Relaxed structures: Cs2NaLuAt6

One point defect at a time was put into Cs2NaLuAt6: At vacancy; Na-on-At antisite. The perfect cell has 30 atoms. Its lattice was held, and the atoms relaxed.

Cs2NaLuAt6 (Fm-3m), relaxed in r2SCAN (VASP):
{"group": "Fm-3m", "cell": {"a": 12.518}, "sites": [["At", "24e", 0, 0, 0.2556], ["Cs", "8c", 0.25, 0.25, 0.25], ["Lu", "4b", 0, 0, 0.5], ["Na", "4a", 0, 0, 0]]}

Cs2NaLuAt6 (Fm-3m), relaxed in PBEsol (VASP):
{"group": "Fm-3m", "cell": {"a": 12.334}, "sites": [["At", "24e", 0, 0, 0.255], ["Cs", "8c", 0.25, 0.25, 0.25], ["Lu", "4b", 0, 0, 0.5], ["Na", "4a", 0, 0, 0]]}

A neutral At vacancy in Cs2NaLuAt6 (Fm-3m), 30-atom cell, spin-polarized, relaxed in r2SCAN (VASP):
29
Lattice="0 6.2588 -6.2588 0 6.2588 6.2588 18.7765 6.2588 0" pbc="T T T"
At 5.891 6.259 -3.221
At 12.475 12.518 -3.193
At 0.09 6.259 -3.112
Cs 3.052 9.388 -3.129
Cs 9.446 9.388 -3.129
Cs 15.758 9.388 -3.129
At 5.891 3.038 0
At 0.09 3.147 0
Lu 0.082 6.259 0
At 3.08 6.259 0
Na 6.256 6.259 0
At 9.421 6.259 0
Lu 12.569 6.259 0
At 15.589 6.259 0
At 12.475 9.325 0
At 0.09 9.371 0
At 5.891 9.48 0
Na 1.511 12.518 0
Lu 5.978 12.518 0
At 9.104 12.518 0
Na 12.411 12.518 0
At 15.787 12.518 0
At 12.475 15.711 0
At 0.09 6.259 3.112
Cs 3.052 9.388 3.129
Cs 9.446 9.388 3.129
Cs 15.758 9.388 3.129
At 5.891 6.259 3.221
At 12.475 12.518 3.193

A neutral At vacancy in Cs2NaLuAt6 (Fm-3m), 30-atom cell, spin-polarized, relaxed in PBEsol (VASP):
29
Lattice="0 6.1671 -6.1671 0 6.1671 6.1671 18.5012 6.1671 0" pbc="T T T"
At 5.665 6.167 -3.173
At 0.042 6.167 -3.079
Cs 2.934 9.251 -3.084
Cs 9.499 9.251 -3.084
Cs 15.619 9.251 -3.084
At 12.334 12.334 -3.139
At 5.665 2.994 0
At 0.042 3.088 0
Lu 0.056 6.167 0
At 3.016 6.167 0
Na 6.214 6.167 0
At 9.338 6.167 0
Lu 12.448 6.167 0
At 15.428 6.167 0
At 0.042 9.246 0
At 12.334 9.195 0
At 5.665 9.34 0
Na 1.581 12.334 0
Lu 5.855 12.334 0
At 8.931 12.334 0
Na 12.212 12.334 0
At 15.518 12.334 0
At 12.334 15.473 0
At 0.042 6.167 3.079
Cs 2.934 9.251 3.084
Cs 9.499 9.251 3.084
Cs 15.619 9.251 3.084
At 12.334 12.334 3.139
At 5.665 6.167 3.173

A neutral Na-on-At antisite in Cs2NaLuAt6 (Fm-3m), 30-atom cell, relaxed in r2SCAN (VASP):
30
Lattice="0 6.2588 -6.2588 0 6.2588 6.2588 18.7765 6.2588 0" pbc="T T T"
At 6.218 6.259 -3.198
At 12.507 12.518 -3.2
At 0.152 6.259 -3.087
Cs 3.312 9.388 -3.129
Cs 9.351 9.388 -3.129
Cs 15.608 9.388 -3.129
At 6.218 3.061 0
At 0.152 3.172 0
Lu 0.092 6.259 0
At 3.122 6.259 0
Na 6.29 6.259 0
At 9.42 6.259 0
Lu 12.434 6.259 0
At 15.482 6.259 0
Na 18.451 6.259 0
At 0.152 9.345 0
At 12.507 9.318 0
At 6.218 9.457 0
Na 2.858 12.518 0
Lu 6.221 12.518 0
At 9.347 12.518 0
Na 12.529 12.518 0
At 15.799 12.518 0
At 12.507 15.717 0
At 0.152 6.259 3.087
Cs 3.312 9.388 3.129
Cs 9.351 9.388 3.129
Cs 15.608 9.388 3.129
At 6.218 6.259 3.198
At 12.507 12.518 3.2

A neutral Na-on-At antisite in Cs2NaLuAt6 (Fm-3m), 30-atom cell, relaxed in PBEsol (VASP):
30
Lattice="0 6.1671 -6.1671 0 6.1671 6.1671 18.5012 6.1671 0" pbc="T T T"
At 6.071 6.167 -3.156
Cs 3.174 9.251 -3.084
Cs 9.241 9.251 -3.084
Cs 15.405 9.251 -3.084
At 12.318 12.334 -3.146
At 0.154 6.167 -3.04
At 6.071 3.012 0
At 0.154 3.127 0
Lu 0.089 6.167 0
At 3.087 6.167 0
Na 6.195 6.167 0
At 9.276 6.167 0
Lu 12.264 6.167 0
At 15.274 6.167 0
Na 18.253 6.167 0
At 0.154 9.207 0
At 12.318 9.188 0
At 6.071 9.323 0
Na 2.884 12.334 0
Lu 6.191 12.334 0
At 9.236 12.334 0
Na 12.39 12.334 0
At 15.561 12.334 0
At 12.318 15.48 0
At 0.154 6.167 3.04
Cs 3.174 9.251 3.084
Cs 9.241 9.251 3.084
Cs 15.405 9.251 3.084
At 12.318 12.334 3.146
At 6.071 6.167 3.156
